Relaxed surfaces of MgBiTaO6 (P42nm)

Miller indices refer to the conventional cell with roughly a = 4.8 Å, c = 9.4 Å. A slab's termination, or an adsorbate's site, needn't be the most stable one. Unless it was free, the lattice is the bulk crystal's, which may come from another functional.

A (110) slab (8 Bi, 8 Mg, 48 O and 8 Ta atoms), relaxed in r2SCAN+rVV10:
72
Lattice="6.7599 0 0 0 9.4382 0 0 0 27.7989" pbc="T T F"
O 0 0.148 7.358
O 0 3.109 7.403
O 0 6.366 7.383
Ta 0 1.684 8.48
Mg 0 4.762 8.573
Bi 0 7.892 8.601
O 2.057 1.559 8.686
O 4.703 1.559 8.686
O 2.113 4.82 8.672
O 4.647 4.82 8.672
O 2.149 7.766 8.752
O 4.611 7.766 8.752
Bi 3.38 3.147 8.923
Mg 3.38 9.423 9.042
Ta 3.38 6.356 9.1
O 0 3.09 9.992
O 0 9.426 9.981
O 0 6.275 10.164
O 3.38 6.263 10.931
O 3.38 3.088 10.965
O 3.38 9.43 11.037
Bi 0 3.101 12.042
Ta 0 6.279 12.047
Mg 0 9.414 12.019
O 1.398 1.542 12.121
O 5.362 1.542 12.121
O 1.308 4.755 12.192
O 5.452 4.755 12.192
O 1.303 7.756 12.219
O 5.456 7.756 12.219
Ta 3.38 1.598 12.299
Mg 3.38 4.681 12.354
Bi 3.38 7.863 12.438
O 3.38 0.12 13.648
O 3.38 3.002 13.604
O 3.38 6.235 13.648
O 0 0.12 14.151
O 0 3.002 14.195
O 0 6.235 14.15
Mg 0 4.681 15.444
Bi 0 7.863 15.36
Ta 0 1.598 15.5
O 2.072 4.755 15.607
O 4.688 4.755 15.607
O 2.077 7.756 15.58
O 4.683 7.756 15.58
O 1.982 1.542 15.678
O 4.778 1.542 15.678
Bi 3.38 3.101 15.757
Ta 3.38 6.279 15.752
Mg 3.38 9.414 15.78
O 0 3.088 16.834
O 0 9.43 16.762
O 0 6.263 16.868
O 3.38 6.275 17.635
O 3.38 3.09 17.807
O 3.38 9.426 17.818
Ta 0 6.356 18.699
Mg 0 9.423 18.757
Bi 0 3.147 18.876
O 1.231 7.766 19.047
O 5.529 7.766 19.047
O 1.323 1.559 19.113
O 5.437 1.559 19.113
O 1.267 4.82 19.127
O 5.493 4.82 19.127
Mg 3.38 4.762 19.226
Bi 3.38 7.892 19.198
Ta 3.38 1.684 19.319
O 3.38 0.148 20.441
O 3.38 3.109 20.396
O 3.38 6.366 20.415

A (100) slab (6 Bi, 6 Mg, 36 O and 6 Ta atoms), relaxed in r2SCAN+rVV10:
54
Lattice="4.78 0 0 0 9.4382 0 0 0 28.8008" pbc="T T F"
O 1.757 6.367 7.312
O 1.623 0.136 7.406
O 1.61 3.053 7.482
Mg 2.29 4.732 8.419
Bi 2.407 7.875 8.39
Ta 2.138 1.644 8.462
O 3.471 0.038 9.178
O 3.403 3.057 9.213
O 3.497 6.259 9.325
O 0.942 1.549 9.895
O 0.992 7.785 9.929
O 0.949 4.757 9.953
Bi 4.658 3.15 10.84
Ta 0.013 6.327 10.775
Mg 4.732 9.408 10.82
O 3.716 1.531 11.747
O 3.799 4.814 11.736
O 3.82 7.763 11.691
O 1.406 0.049 12.297
O 1.402 3.041 12.281
O 1.373 6.275 12.268
Ta 2.33 1.591 13.211
Mg 2.342 4.713 13.207
Bi 2.355 7.838 13.193
O 3.281 0.047 14.105
O 3.286 3.047 14.084
O 3.336 6.277 14.178
O 0.946 1.557 14.623
O 0.891 4.766 14.696
O 0.896 7.766 14.717
Bi 4.745 3.119 15.608
Ta 4.72 6.31 15.59
Mg 4.732 9.432 15.594
O 3.763 1.556 16.533
O 3.796 4.768 16.504
O 3.792 7.76 16.52
O 1.409 0.095 17.065
O 1.43 3.044 17.11
O 1.326 6.25 17.054
Ta 2.403 1.608 18.026
Mg 2.342 4.689 17.981
Bi 2.268 7.869 17.961
O 3.339 0.038 18.848
O 3.382 3.066 18.871
O 3.332 6.268 18.905
O 1.107 1.539 19.476
O 1.081 4.757 19.623
O 1.013 7.776 19.588
Ta 4.528 6.363 20.339
Mg 4.68 0.013 20.382
Bi 0.017 3.156 20.411
O 4 7.772 21.319
O 4.013 4.855 21.394
O 4.147 1.648 21.489

A (001) slab (4 Bi, 4 Mg, 24 O and 4 Ta atoms), relaxed in r2SCAN+rVV10 with the first 18 atoms held:
36
Lattice="4.78 0 0 0 4.78 0 0 0 32.1854" pbc="T T F"
Mg 0 0 12.169
O 1.467 1.467 12.231
O 3.313 3.313 12.231
O 3.805 0.975 13.729
O 0.975 3.805 13.729
Ta 2.39 2.39 13.764
O 1.478 1.478 15.235
O 3.302 3.302 15.235
Bi 0 0 15.297
Mg 2.39 2.39 16.888
O 3.857 0.923 16.951
O 0.923 3.857 16.951
O 1.415 1.415 18.448
O 3.365 3.365 18.448
Ta 0 0 18.483
O 3.868 0.912 19.954
Bi 2.39 2.39 20.016
O 0.912 3.868 19.954
O 3.78 1 7.543
O 1 3.78 7.543
Mg 2.39 2.39 7.59
Ta 0 0 8.76
O 1.399 1.399 8.99
O 3.381 3.381 8.99
O 3.866 0.914 10.501
O 0.914 3.866 10.501
Bi 2.39 2.39 10.584
Mg 0 0 21.586
O 1.465 1.465 21.67
O 3.315 3.315 21.67
O 3.802 0.978 23.131
O 0.978 3.802 23.131
Ta 2.39 2.39 23.22
Bi 0 0 24.665
O 1.52 1.52 24.732
O 3.26 3.26 24.732

A (110) slab (12 Bi, 12 Mg, 72 O and 12 Ta atoms), relaxed in r2SCAN+rVV10 with the first 36 atoms held:
108
Lattice="6.7599 0 0 0 9.4382 0 0 0 34.5588" pbc="T T F"
O 0 6.28 14.21
O 0 0.063 14.284
O 0 3.067 14.3
Mg 3.38 0.001 15.589
Ta 0 1.596 15.589
O 2 1.561 15.589
O 4.759 1.561 15.589
Bi 3.38 3.129 15.589
Mg 0 4.72 15.589
O 2.074 4.783 15.589
O 4.686 4.783 15.589
Ta 3.38 6.315 15.589
Bi 0 7.848 15.589
O 2.091 7.786 15.589
O 4.669 7.786 15.589
O 0 0.063 16.895
O 0 3.067 16.879
O 0 6.28 16.969
O 3.38 6.28 17.59
O 3.38 0.063 17.664
O 3.38 3.067 17.68
Mg 0 0.001 18.969
O 1.379 1.561 18.969
Ta 3.38 1.596 18.969
O 5.38 1.561 18.969
Bi 0 3.129 18.969
Mg 3.38 4.72 18.969
O 1.306 4.783 18.969
O 5.454 4.783 18.969
Ta 0 6.315 18.969
O 1.289 7.786 18.969
Bi 3.38 7.848 18.969
O 5.471 7.786 18.969
O 3.38 0.063 20.275
O 3.38 3.067 20.259
O 3.38 6.28 20.349
O 0 0.16 7.438
O 0 3.135 7.474
O 0 6.389 7.46
Ta 0 1.706 8.548
Mg 0 4.785 8.65
O 2.06 1.575 8.667
O 4.7 1.575 8.667
O 2.111 4.842 8.653
O 4.649 4.842 8.653
O 2.154 7.79 8.742
O 4.606 7.79 8.742
Bi 0 7.907 8.694
Bi 3.38 3.166 8.866
Mg 3.38 0.007 8.97
Ta 3.38 6.376 9.064
O 0 0.016 10.059
O 0 3.089 10.078
O 0 6.301 10.24
O 3.38 3.097 10.911
O 3.38 6.274 10.901
O 3.38 0.037 10.958
Bi 0 3.115 12.148
Mg 0 9.423 12.126
O 1.396 1.55 12.18
O 5.364 1.55 12.18
Ta 3.38 1.614 12.22
O 1.314 4.774 12.223
O 5.446 4.774 12.223
Ta 0 6.287 12.154
O 1.318 7.778 12.228
O 5.442 7.778 12.228
Mg 3.38 4.702 12.28
Bi 3.38 7.893 12.344
O 3.38 3.061 13.5
O 3.38 0.122 13.565
O 3.38 6.263 13.597
O 0 0.122 20.994
O 0 6.263 20.962
O 0 3.061 21.058
Bi 0 7.893 22.215
Ta 0 1.614 22.338
Mg 0 4.702 22.278
O 2.066 4.774 22.336
O 4.694 4.774 22.336
O 2.062 7.778 22.331
O 4.698 7.778 22.331
O 1.984 1.55 22.378
O 4.775 1.55 22.378
Bi 3.38 3.115 22.41
Ta 3.38 6.287 22.404
Mg 3.38 9.423 22.432
O 0 0.037 23.601
O 0 3.097 23.648
O 0 6.274 23.658
O 3.38 6.301 24.319
O 3.38 0.016 24.5
O 3.38 3.089 24.481
Ta 0 6.376 25.495
Mg 0 0.007 25.589
Bi 0 3.166 25.693
O 1.226 7.79 25.817
O 5.534 7.79 25.817
O 1.32 1.575 25.892
O 5.44 1.575 25.892
O 1.269 4.842 25.905
Mg 3.38 4.785 25.909
O 5.491 4.842 25.905
Bi 3.38 7.907 25.865
Ta 3.38 1.706 26.011
O 3.38 0.16 27.121
O 3.38 3.135 27.084
O 3.38 6.389 27.099
